Relaxed point defects in B (Pnnm)

Each is one defect in a periodic cell, named by the atoms that it adds and removes. Nearby atoms may have rearranged, and its site needn't be the most stable one. Unless it was free, the lattice is the bulk crystal's, which may come from another functional.

Na in place of one B atom (B111Na), loosely relaxed in r2SCAN:
112
Lattice="10.0631 0 0 5.0315 -5.5995 -6.9355 5.0315 5.5995 -6.9355" pbc="T T T"
B 11.796 -0.522 -11.853
B 16.833 -0.517 -11.874
B 18.371 0.52 -11.883
B 13.333 0.532 -11.845
B 8.345 -1.228 -11.29
B 13.375 -1.225 -11.273
B 11.75 1.231 -11.279
B 16.788 1.224 -11.298
B 8.276 1.523 -10.458
B 9.189 -2.682 -10.428
B 14.231 -2.689 -10.375
B 11.821 -1.529 -10.422
B 16.861 -1.525 -10.45
B 10.873 -0.051 -10.416
B 9.221 0.045 -10.437
B 14.253 0.049 -10.412
B 15.906 -0.049 -10.443
B 13.302 1.52 -10.4
B 10.897 2.691 -10.414
B 15.944 2.673 -10.37
B 16.786 1.204 -9.556
B 8.336 -1.213 -9.548
B 13.379 -1.231 -9.54
B 11.743 1.219 -9.535
B 6.701 -0.589 -9.026
B 11.798 -0.539 -8.977
B 13.323 0.516 -8.962
B 8.317 0.555 -9.039
B 10.839 -3.338 -8.39
B 15.841 -3.312 -8.388
B 9.302 -2.273 -8.388
B 14.327 -2.289 -8.382
B 10.8 2.307 -8.412
B 15.816 2.269 -8.377
B 9.297 3.333 -8.401
B 14.29 3.349 -8.385
B 5.821 -1.571 -7.871
B 9.189 1.589 -7.868
B 9.24 -4.019 -7.814
B 14.287 -4.034 -7.805
B 10.928 -1.634 -7.821
B 14.217 1.625 -7.816
B 5.822 4.042 -7.816
B 10.853 4.051 -7.807
B 8.382 -5.484 -6.956
B 10.802 -4.337 -6.952
Na 7.311 0.022 -6.962
B 13.458 0.136 -6.959
B 9.279 4.317 -6.952
B 13.429 -5.461 -6.94
B 5.781 -4.3 -6.948
B 11.779 -2.893 -6.946
B 6.708 -2.781 -6.943
B 13.421 -2.758 -6.945
B 8.37 -2.728 -6.935
B 9.436 -1.345 -6.919
B 14.392 -1.257 -6.945
B 11.749 -0.144 -6.916
B 10.812 1.294 -6.932
B 5.589 1.393 -6.948
B 6.676 2.746 -6.941
B 11.718 2.77 -6.941
B 8.34 2.855 -6.945
B 13.357 2.88 -6.94
B 14.33 4.329 -6.941
B 6.681 5.509 -6.936
B 11.721 5.476 -6.947
B 9.482 0.249 -6.78
B 9.242 -4.032 -6.071
B 14.288 -4.034 -6.085
B 10.935 -1.65 -6.058
B 14.217 1.619 -6.065
B 5.821 4.042 -6.072
B 10.859 4.062 -6.086
B 5.821 -1.572 -6.022
B 9.204 1.668 -5.995
B 10.848 -3.356 -5.503
B 5.78 -3.318 -5.501
B 4.268 -2.291 -5.508
B 9.312 -2.314 -5.48
B 5.757 2.263 -5.508
B 10.823 2.335 -5.465
B 4.232 3.345 -5.498
B 9.3 3.355 -5.482
B 6.705 -0.597 -4.868
B 11.815 -0.536 -4.909
B 8.326 0.515 -4.86
B 13.337 0.524 -4.916
B 11.749 1.226 -4.351
B 3.324 -1.229 -4.343
B 8.335 -1.235 -4.326
B 6.724 1.199 -4.348
B 4.166 -2.692 -3.517
B 9.193 -2.689 -3.462
B 11.825 -1.531 -3.469
B 10.878 -0.052 -3.476
B 4.194 0.049 -3.468
B 9.226 0.035 -3.451
B 3.242 1.524 -3.476
B 8.288 1.518 -3.452
B 5.879 2.676 -3.492
B 6.795 -1.53 -3.434
B 5.848 -0.051 -3.446
B 10.9 2.697 -3.428
B 3.314 -1.229 -2.608
B 8.344 -1.231 -2.589
B 6.733 1.225 -2.606
B 11.753 1.228 -2.611
B 1.73 -0.527 -2.035
B 6.769 -0.521 -2.012
B 3.268 0.527 -2.036
B 8.313 0.521 -2.013

Na in place of one B atom (B111Na, charge +2), loosely relaxed in r2SCAN:
112
Lattice="10.0631 0 0 5.0315 -5.5995 -6.9355 5.0315 5.5995 -6.9355" pbc="T T T"
B 16.838 -0.53 -11.866
B 18.375 0.512 -11.869
B 11.795 -0.534 -11.84
B 13.332 0.513 -11.847
B 8.345 -1.241 -11.277
B 13.371 -1.242 -11.266
B 11.752 1.217 -11.274
B 16.793 1.21 -11.288
B 10.902 2.686 -10.477
B 9.188 -2.693 -10.388
B 14.225 -2.693 -10.357
B 11.819 -1.537 -10.403
B 16.859 -1.536 -10.432
B 10.872 -0.056 -10.407
B 15.908 -0.059 -10.439
B 9.225 0.032 -10.43
B 14.256 0.036 -10.414
B 8.281 1.517 -10.44
B 13.305 1.516 -10.413
B 15.944 2.666 -10.443
B 8.337 -1.22 -9.536
B 13.378 -1.235 -9.531
B 11.748 1.222 -9.535
B 16.786 1.195 -9.546
B 6.696 -0.58 -9.012
B 11.803 -0.538 -8.972
B 8.334 0.537 -9.03
B 13.327 0.51 -8.983
B 10.836 -3.363 -8.378
B 15.831 -3.306 -8.374
B 9.299 -2.307 -8.392
B 14.318 -2.295 -8.373
B 10.838 2.319 -8.415
B 15.834 2.269 -8.424
B 9.294 3.33 -8.395
B 14.303 3.337 -8.39
B 5.804 -1.556 -7.852
B 9.231 1.612 -7.894
B 9.235 -4.038 -7.806
B 14.284 -4.047 -7.8
B 10.925 -1.668 -7.821
B 14.198 1.569 -7.833
B 5.826 4.028 -7.817
B 10.868 4.029 -7.807
B 8.391 -5.491 -6.939
B 13.436 -5.474 -6.939
B 10.8 -4.355 -6.937
B 5.786 -4.311 -6.935
B 11.777 -2.915 -6.936
B 6.698 -2.772 -6.934
B 13.412 -2.776 -6.936
B 8.359 -2.74 -6.935
B 9.427 -1.379 -6.935
B 14.355 -1.265 -6.933
B 11.664 -0.193 -6.931
Na 7.394 0.012 -6.933
B 13.371 0.1 -6.939
B 9.643 0.2 -6.938
B 10.808 1.339 -6.936
B 5.558 1.502 -6.937
B 6.694 2.718 -6.937
B 8.365 2.807 -6.936
B 11.741 2.769 -6.935
B 13.393 2.866 -6.935
B 9.286 4.301 -6.935
B 14.348 4.305 -6.935
B 6.693 5.487 -6.931
B 11.721 5.454 -6.934
B 9.236 -4.039 -6.064
B 14.283 -4.048 -6.069
B 10.924 -1.669 -6.053
B 5.827 4.027 -6.056
B 10.868 4.028 -6.066
B 5.804 -1.557 -6.018
B 9.23 1.613 -5.973
B 14.199 1.568 -6.036
B 10.839 -3.367 -5.494
B 5.769 -3.31 -5.495
B 4.257 -2.301 -5.497
B 9.302 -2.312 -5.479
B 10.84 2.315 -5.456
B 4.242 3.333 -5.48
B 9.296 3.328 -5.476
B 5.774 2.262 -5.449
B 6.699 -0.577 -4.861
B 11.807 -0.536 -4.898
B 13.33 0.512 -4.888
B 8.338 0.54 -4.839
B 3.316 -1.235 -4.336
B 8.338 -1.22 -4.332
B 6.724 1.196 -4.329
B 11.747 1.222 -4.337
B 4.162 -2.694 -3.521
B 9.189 -2.693 -3.494
B 11.82 -1.538 -3.467
B 10.873 -0.057 -3.464
B 4.194 0.036 -3.455
B 3.242 1.515 -3.456
B 6.797 -1.535 -3.442
B 5.845 -0.059 -3.433
B 9.226 0.032 -3.44
B 8.281 1.518 -3.429
B 5.881 2.667 -3.416
B 10.902 2.685 -3.385
B 3.309 -1.242 -2.602
B 8.345 -1.241 -2.592
B 6.731 1.21 -2.587
B 11.752 1.217 -2.598
B 1.729 -0.538 -2.03
B 6.773 -0.533 -2.006
B 3.266 0.51 -2.023
B 8.31 0.508 -2.002

Na in place of one B atom (B111Na, charge +1, atomic moments summing to 0.6 μB), loosely relaxed in r2SCAN:
112
Lattice="10.0631 0 0 5.0315 -5.5995 -6.9355 5.0315 5.5995 -6.9355" pbc="T T T"
B 16.835 -0.527 -11.866
B 18.373 0.512 -11.87
B 11.792 -0.531 -11.844
B 13.332 0.517 -11.843
B 8.346 -1.24 -11.282
B 13.371 -1.239 -11.267
B 11.753 1.219 -11.271
B 16.79 1.214 -11.284
B 10.902 2.687 -10.472
B 9.19 -2.692 -10.415
B 14.225 -2.695 -10.357
B 11.819 -1.536 -10.408
B 16.861 -1.535 -10.435
B 10.873 -0.056 -10.405
B 15.909 -0.058 -10.435
B 9.224 0.033 -10.431
B 14.257 0.037 -10.411
B 8.278 1.516 -10.44
B 13.307 1.515 -10.404
B 15.943 2.667 -10.392
B 8.338 -1.224 -9.54
B 13.379 -1.235 -9.532
B 11.75 1.221 -9.532
B 16.786 1.196 -9.541
B 6.697 -0.591 -9.011
B 11.806 -0.54 -8.972
B 8.33 0.535 -9.03
B 13.335 0.513 -8.97
B 10.837 -3.362 -8.381
B 15.831 -3.312 -8.374
B 9.299 -2.305 -8.393
B 14.317 -2.298 -8.371
B 10.835 2.32 -8.41
B 15.828 2.273 -8.387
B 9.29 3.331 -8.391
B 14.3 3.333 -8.378
B 5.808 -1.565 -7.856
B 9.23 1.614 -7.889
B 9.236 -4.035 -7.807
B 14.279 -4.044 -7.796
B 10.924 -1.665 -7.822
B 14.221 1.59 -7.815
B 5.825 4.029 -7.809
B 10.858 4.031 -7.806
B 8.385 -5.494 -6.94
B 13.429 -5.477 -6.937
B 10.796 -4.351 -6.937
B 5.777 -4.312 -6.936
B 11.775 -2.911 -6.937
B 6.698 -2.781 -6.935
B 13.411 -2.772 -6.936
B 8.36 -2.739 -6.935
B 9.43 -1.377 -6.934
B 14.358 -1.264 -6.934
B 11.678 -0.184 -6.93
Na 7.386 -0.018 -6.934
B 13.394 0.12 -6.94
B 9.627 0.206 -6.935
B 10.811 1.337 -6.936
B 5.619 1.383 -6.938
B 6.688 2.738 -6.936
B 8.35 2.809 -6.936
B 11.74 2.783 -6.935
B 13.381 2.862 -6.935
B 9.284 4.302 -6.935
B 14.337 4.322 -6.934
B 6.684 5.494 -6.93
B 11.718 5.462 -6.934
B 9.236 -4.036 -6.062
B 14.279 -4.044 -6.072
B 10.924 -1.667 -6.052
B 14.222 1.588 -6.054
B 5.825 4.028 -6.064
B 10.857 4.031 -6.067
B 5.809 -1.565 -6.016
B 9.229 1.615 -5.977
B 10.84 -3.367 -5.491
B 5.77 -3.315 -5.497
B 4.257 -2.302 -5.499
B 9.303 -2.31 -5.477
B 5.768 2.266 -5.485
B 10.837 2.316 -5.461
B 4.24 3.328 -5.492
B 9.293 3.329 -5.48
B 6.698 -0.588 -4.861
B 11.809 -0.538 -4.899
B 13.337 0.516 -4.901
B 8.332 0.537 -4.841
B 3.316 -1.236 -4.336
B 8.337 -1.224 -4.328
B 6.722 1.197 -4.333
B 11.75 1.221 -4.342
B 4.163 -2.696 -3.522
B 9.191 -2.692 -3.468
B 11.819 -1.536 -3.463
B 10.874 -0.056 -3.465
B 4.194 0.036 -3.459
B 3.244 1.515 -3.465
B 5.881 2.667 -3.464
B 6.798 -1.534 -3.437
B 5.846 -0.059 -3.436
B 9.224 0.033 -3.44
B 8.278 1.516 -3.431
B 10.902 2.687 -3.391
B 3.309 -1.24 -2.601
B 8.346 -1.241 -2.586
B 6.728 1.213 -2.591
B 11.753 1.219 -2.602
B 1.727 -0.535 -2.027
B 6.77 -0.531 -2.004
B 3.267 0.513 -2.027
B 8.308 0.509 -2.001

Na in place of one B atom (B111Na, charge -2), loosely relaxed in r2SCAN:
112
Lattice="10.0631 0 0 5.0315 -5.5995 -6.9355 5.0315 5.5995 -6.9355" pbc="T T T"
B 13.341 0.01 -13.482
B 18.348 0.542 -11.874
B 11.791 -0.513 -11.837
B 16.807 -0.527 -11.844
B 13.341 0.487 -11.77
B 8.336 -1.205 -11.294
B 16.78 1.232 -11.294
B 11.747 1.258 -11.268
B 13.373 -1.253 -11.218
B 9.203 -2.678 -10.386
B 14.224 -2.694 -10.396
B 11.818 -1.488 -10.406
B 16.854 -1.514 -10.394
B 10.878 -0.02 -10.403
B 14.256 0.038 -10.383
B 15.908 -0.041 -10.405
B 9.216 0.084 -10.444
B 8.267 1.539 -10.436
B 13.317 1.529 -10.406
B 10.879 2.699 -10.437
B 15.936 2.689 -10.413
B 8.363 -1.157 -9.576
B 16.785 1.245 -9.553
B 13.367 -1.232 -9.507
B 11.751 1.255 -9.533
B 6.744 -0.51 -8.97
B 11.839 -0.461 -8.968
B 13.348 0.549 -8.959
B 8.292 0.558 -8.987
B 9.551 -1.977 -8.576
B 15.793 -3.299 -8.38
B 10.985 -3.104 -8.425
B 14.301 -2.265 -8.363
B 10.788 2.298 -8.376
B 15.854 2.269 -8.365
B 14.315 3.319 -8.375
B 9.237 3.355 -8.331
B 14.265 -4.02 -7.803
B 5.764 -1.553 -7.827
B 11.011 -1.42 -7.792
B 9.222 1.562 -7.804
B 14.276 1.569 -7.802
B 5.836 4.02 -7.8
B 10.817 4.044 -7.778
B 9.457 -3.241 -7.693
B 8.881 -4.627 -7.623
B 13.445 -5.464 -6.954
B 10.806 -4.241 -7.004
B 9.415 -1.329 -6.976
B 5.739 -4.294 -6.919
B 11.801 -2.783 -6.925
Na 7.507 -2.7 -6.947
B 13.413 -2.743 -6.917
B 14.316 -1.256 -6.919
B 6.643 -0.224 -6.947
B 11.73 -0.055 -6.905
B 8.364 -0.006 -6.928
B 13.416 0.138 -6.907
B 5.772 1.245 -6.937
B 10.782 1.301 -6.938
B 6.701 2.736 -6.919
B 8.353 2.803 -6.896
B 11.718 2.773 -6.933
B 13.382 2.835 -6.939
B 14.323 4.312 -6.943
B 9.261 4.273 -6.829
B 6.62 5.485 -6.822
B 9.239 -4.073 -6.054
B 14.261 -4.023 -6.068
B 10.918 -1.538 -6.059
B 9.24 1.524 -6.062
B 14.272 1.571 -6.061
B 5.801 4.004 -6.053
B 5.769 -1.546 -6.031
B 10.85 4.035 -6.043
B 5.734 -3.293 -5.466
B 10.855 -3.316 -5.504
B 4.254 -2.267 -5.487
B 9.375 -2.313 -5.503
B 5.781 2.256 -5.499
B 10.822 2.257 -5.484
B 4.237 3.321 -5.501
B 9.288 3.26 -5.439
B 6.718 -0.525 -4.888
B 11.801 -0.51 -4.9
B 8.291 0.495 -4.912
B 13.33 0.538 -4.902
B 8.341 -1.246 -4.35
B 3.305 -1.222 -4.334
B 6.719 1.236 -4.329
B 11.749 1.238 -4.333
B 4.155 -2.683 -3.577
B 9.204 -2.686 -3.48
B 6.773 -1.515 -3.452
B 11.81 -1.521 -3.477
B 4.179 0.048 -3.472
B 9.216 0.037 -3.479
B 10.87 -0.042 -3.465
B 3.237 1.527 -3.463
B 8.282 1.512 -3.477
B 5.871 2.725 -3.453
B 5.834 -0.026 -3.443
B 10.893 2.694 -3.371
B 3.294 -1.255 -2.595
B 8.339 -1.236 -2.601
B 11.739 1.23 -2.58
B 6.739 1.258 -2.598
B 3.235 0.465 -2.099
B 1.712 -0.547 -2.034
B 6.757 -0.515 -2.023
B 8.31 0.526 -2.027
B 6.684 -0.062 -0.107

Na in place of one B atom (B111Na, charge +4), relaxed in r2SCAN:
112
Lattice="10.0631 0 0 5.0315 -5.5995 -6.9355 5.0315 5.5995 -6.9355" pbc="T T T"
B 16.846 -0.499 -11.851
B 13.284 0.494 -11.882
B 18.344 0.536 -11.865
B 11.74 -0.59 -11.8
B 8.353 -1.209 -11.274
B 13.366 -1.222 -11.265
B 11.701 1.207 -11.323
B 16.779 1.243 -11.284
B 13.298 1.541 -10.455
B 9.184 -2.658 -10.372
B 11.801 -1.517 -10.353
B 16.865 -1.496 -10.419
B 10.866 -0.044 -10.374
B 15.899 -0.033 -10.418
B 9.22 0.059 -10.401
B 14.242 0.069 -10.431
B 8.284 1.547 -10.429
B 10.988 2.684 -10.397
B 15.94 2.678 -10.428
B 14.172 -2.627 -10.309
B 11.752 1.23 -9.551
B 8.337 -1.201 -9.532
B 13.357 -1.182 -9.525
B 16.781 1.248 -9.548
B 6.752 -0.488 -8.973
B 8.302 0.554 -8.973
B 13.335 0.56 -8.98
B 11.79 -0.5 -8.936
B 15.768 -3.198 -8.486
B 10.817 -3.302 -8.37
B 9.266 -2.277 -8.377
B 14.277 -2.2 -8.388
B 10.845 2.296 -8.402
B 15.819 2.265 -8.399
B 9.35 3.331 -8.441
B 14.297 3.316 -8.396
B 5.797 3.978 -7.857
B 9.247 -4.028 -7.798
B 14.21 -3.91 -7.824
B 10.852 -1.562 -7.8
B 5.8 -1.5 -7.808
B 9.232 1.589 -7.816
B 14.267 1.586 -7.812
B 10.929 4.03 -7.81
B 7.439 4.416 -7.273
B 8.398 0.119 -6.953
B 8.534 -5.5 -6.907
B 13.595 -5.332 -6.94
Na 6.127 -4.991 -6.895
B 10.825 -4.297 -6.932
B 8.348 -2.778 -6.931
B 11.721 -2.823 -6.929
B 6.656 -2.72 -6.924
B 13.379 -2.67 -6.93
B 9.289 -1.283 -6.931
B 14.327 -1.199 -6.933
B 6.699 -0.092 -6.921
B 11.69 -0.102 -6.943
B 13.407 0.183 -6.934
B 5.764 1.286 -6.934
B 10.79 1.292 -6.938
B 6.692 2.79 -6.93
B 11.768 2.76 -6.933
B 8.421 2.89 -6.949
B 13.415 2.875 -6.932
B 9.428 4.33 -6.932
B 14.387 4.363 -6.926
B 11.752 5.496 -6.923
B 9.24 -4.025 -6.063
B 10.852 -1.561 -6.057
B 5.798 -1.497 -6.061
B 9.224 1.587 -6.055
B 14.275 1.592 -6.055
B 10.932 4.026 -6.059
B 14.208 -3.907 -6.034
B 5.823 4.023 -5.985
B 10.817 -3.306 -5.488
B 9.267 -2.278 -5.487
B 4.215 -2.201 -5.479
B 5.78 2.286 -5.469
B 10.819 2.297 -5.458
B 4.251 3.314 -5.479
B 5.709 -3.198 -5.388
B 9.326 3.334 -5.444
B 6.767 -0.476 -4.897
B 11.783 -0.514 -4.907
B 8.313 0.565 -4.887
B 13.322 0.556 -4.902
B 3.297 -1.186 -4.344
B 8.344 -1.195 -4.33
B 11.743 1.224 -4.307
B 6.726 1.261 -4.318
B 4.128 -2.641 -3.551
B 9.184 -2.67 -3.529
B 6.805 -1.497 -3.46
B 11.814 -1.528 -3.492
B 5.841 -0.029 -3.461
B 4.187 0.077 -3.455
B 10.991 2.685 -3.468
B 10.87 -0.055 -3.441
B 9.225 0.056 -3.444
B 8.289 1.548 -3.421
B 3.24 1.555 -3.445
B 5.876 2.68 -3.409
B 3.337 -1.221 -2.611
B 8.346 -1.214 -2.59
B 6.713 1.242 -2.58
B 11.725 1.225 -2.534
B 1.761 -0.595 -2.042
B 6.773 -0.506 -2.021
B 3.271 0.544 -2.007
B 8.272 0.527 -1.994

Na in place of one B atom (B111Na, charge -1, atomic moments summing to 0.7 μB), loosely relaxed in r2SCAN:
112
Lattice="10.0631 0 0 5.0315 -5.5995 -6.9355 5.0315 5.5995 -6.9355" pbc="T T T"
B 13.43 0.662 -11.962
B 16.839 -0.502 -11.862
B 18.363 0.577 -11.859
B 11.633 -0.728 -11.819
B 11.721 1.249 -11.354
B 13.353 -1.277 -11.262
B 8.338 -1.224 -11.284
B 16.79 1.253 -11.29
B 13.286 1.537 -10.462
B 9.17 -2.686 -10.375
B 16.844 -1.498 -10.417
B 10.87 -0.022 -10.43
B 15.894 -0.028 -10.436
B 9.213 0.065 -10.42
B 14.235 0.076 -10.44
B 8.274 1.541 -10.408
B 15.924 2.703 -10.426
B 15.927 -2.867 -10.266
B 14.227 -2.687 -10.337
B 11.779 -1.529 -10.341
B 8.331 -1.2 -9.553
B 13.371 -1.19 -9.551
B 16.769 1.246 -9.557
B 11.74 1.271 -9.59
B 6.743 -0.5 -8.985
B 11.791 -0.486 -8.968
B 8.288 0.541 -8.975
B 13.313 0.553 -9.009
B 10.819 -3.282 -8.385
B 15.823 -3.26 -8.388
B 14.313 -2.284 -8.397
B 9.278 -2.232 -8.389
B 10.812 2.288 -8.405
B 15.807 2.256 -8.393
B 9.28 3.334 -8.398
B 14.295 3.297 -8.391
B 5.804 3.967 -7.873
B 9.264 -3.961 -7.805
B 14.244 -3.977 -7.821
B 5.834 -1.553 -7.829
B 10.853 -1.529 -7.827
B 9.242 1.587 -7.821
B 14.241 1.553 -7.824
B 10.91 4.04 -7.815
B 13.542 -5.415 -6.954
B 11.749 -2.765 -6.964
B 13.376 -2.717 -6.961
B 14.329 -1.263 -6.961
B 9.313 -1.228 -6.952
B 11.707 -0.084 -6.969
B 8.378 0.145 -6.963
B 13.41 0.123 -6.972
B 5.747 1.258 -6.957
B 10.786 1.304 -6.951
B 6.674 2.761 -6.959
B 13.379 2.831 -6.951
B 8.347 2.878 -6.952
B 8.691 -5.355 -6.889
Na 6.176 -5.108 -6.936
B 10.853 -4.267 -6.949
B 6.703 -2.795 -6.942
B 8.361 -2.7 -6.942
B 6.678 -0.127 -6.948
B 11.737 2.754 -6.944
B 9.406 4.323 -6.946
B 14.366 4.315 -6.947
B 11.8 5.551 -6.928
B 14.233 -3.969 -6.071
B 9.336 -3.897 -6.063
B 5.822 -1.548 -6.073
B 10.869 -1.512 -6.081
B 14.237 1.541 -6.069
B 9.229 1.592 -6.067
B 10.914 4.019 -6.061
B 5.758 3.922 -6.043
B 7.984 4.759 -5.964
B 5.754 -3.257 -5.507
B 10.872 -3.247 -5.517
B 4.229 -2.274 -5.514
B 9.303 -2.21 -5.506
B 5.744 2.239 -5.509
B 10.854 2.259 -5.491
B 4.204 3.274 -5.506
B 9.31 3.329 -5.48
B 6.738 -0.496 -4.908
B 11.797 -0.49 -4.908
B 13.333 0.543 -4.87
B 8.29 0.551 -4.913
B 3.302 -1.207 -4.339
B 8.329 -1.197 -4.34
B 6.701 1.247 -4.336
B 11.746 1.245 -4.311
B 5.851 -2.861 -3.614
B 4.153 -2.664 -3.511
B 9.184 -2.674 -3.511
B 6.78 -1.499 -3.477
B 11.812 -1.509 -3.49
B 5.828 -0.034 -3.451
B 10.865 -0.033 -3.469
B 9.211 0.061 -3.474
B 8.271 1.531 -3.468
B 4.171 0.052 -3.425
B 3.218 1.524 -3.403
B 5.849 2.675 -3.412
B 3.286 -1.235 -2.591
B 8.337 -1.222 -2.607
B 6.722 1.238 -2.602
B 11.71 1.22 -2.54
B 1.668 -0.613 -2.034
B 6.771 -0.512 -2.026
B 3.215 0.491 -1.961
B 8.293 0.557 -2.026

Na in place of one B atom (B111Na, charge +3, atomic moments summing to 0.7 μB), relaxed in r2SCAN:
112
Lattice="10.0631 0 0 5.0315 -5.5995 -6.9355 5.0315 5.5995 -6.9355" pbc="T T T"
B 13.273 0.473 -11.898
B 18.342 0.523 -11.865
B 11.726 -0.606 -11.805
B 16.845 -0.51 -11.845
B 8.346 -1.226 -11.265
B 13.353 -1.235 -11.266
B 11.705 1.204 -11.316
B 16.78 1.236 -11.282
B 13.296 1.53 -10.468
B 9.184 -2.671 -10.366
B 14.199 -2.643 -10.354
B 11.808 -1.521 -10.352
B 16.856 -1.502 -10.404
B 9.222 0.048 -10.4
B 10.868 -0.047 -10.376
B 15.896 -0.035 -10.417
B 14.241 0.055 -10.439
B 8.284 1.538 -10.433
B 10.959 2.69 -10.423
B 15.933 2.678 -10.421
B 11.756 1.231 -9.559
B 8.334 -1.208 -9.53
B 13.366 -1.194 -9.525
B 16.782 1.247 -9.549
B 6.751 -0.488 -8.967
B 8.304 0.55 -8.973
B 13.341 0.553 -8.99
B 11.797 -0.502 -8.94
B 10.829 -3.302 -8.368
B 15.796 -3.209 -8.438
B 9.27 -2.278 -8.374
B 14.295 -2.206 -8.382
B 10.848 2.281 -8.399
B 15.826 2.27 -8.393
B 9.326 3.333 -8.41
B 14.306 3.315 -8.393
B 9.264 -4.021 -7.797
B 14.24 -3.922 -7.818
B 10.858 -1.565 -7.799
B 5.805 -1.511 -7.805
B 9.237 1.583 -7.816
B 14.27 1.581 -7.815
B 5.813 3.983 -7.838
B 10.924 4.022 -7.809
B 7.646 4.418 -7.562
B 8.571 -5.491 -6.905
B 13.611 -5.332 -6.93
Na 6.173 -5.036 -6.893
B 10.839 -4.299 -6.931
B 6.65 -2.756 -6.938
B 8.35 -2.78 -6.925
B 11.735 -2.825 -6.927
B 13.394 -2.685 -6.923
B 9.295 -1.287 -6.927
B 14.333 -1.214 -6.926
B 6.696 -0.101 -6.928
B 11.701 -0.104 -6.944
B 8.398 0.113 -6.949
B 13.419 0.172 -6.938
B 5.778 1.291 -6.938
B 10.792 1.288 -6.944
B 11.765 2.747 -6.939
B 6.7 2.824 -6.927
B 8.42 2.878 -6.929
B 13.414 2.868 -6.935
B 9.443 4.321 -6.908
B 14.393 4.356 -6.918
B 11.762 5.49 -6.925
B 9.25 -4.023 -6.063
B 10.856 -1.565 -6.058
B 5.813 -1.518 -6.052
B 9.234 1.571 -6.053
B 14.275 1.582 -6.056
B 10.945 4.012 -6.051
B 14.236 -3.921 -6.02
B 5.8 4.009 -5.961
B 10.823 -3.312 -5.488
B 9.271 -2.278 -5.484
B 4.229 -2.207 -5.478
B 5.778 2.286 -5.469
B 10.827 2.282 -5.469
B 4.245 3.303 -5.478
B 5.712 -3.218 -5.393
B 9.322 3.327 -5.447
B 6.758 -0.488 -4.891
B 11.791 -0.507 -4.917
B 13.325 0.546 -4.893
B 8.307 0.557 -4.886
B 3.297 -1.189 -4.335
B 8.338 -1.202 -4.325
B 11.744 1.243 -4.304
B 6.719 1.252 -4.315
B 4.154 -2.668 -3.582
B 9.182 -2.682 -3.535
B 6.798 -1.504 -3.454
B 11.802 -1.526 -3.513
B 10.864 -0.047 -3.465
B 5.836 -0.034 -3.448
B 4.18 0.068 -3.429
B 9.22 0.053 -3.447
B 3.231 1.547 -3.446
B 8.284 1.545 -3.424
B 5.869 2.685 -3.411
B 10.931 2.71 -3.41
B 3.314 -1.24 -2.588
B 8.347 -1.224 -2.589
B 6.716 1.239 -2.58
B 11.725 1.238 -2.543
B 1.705 -0.596 -2.07
B 6.776 -0.509 -2.014
B 8.278 0.527 -1.993
B 3.267 0.564 -1.991
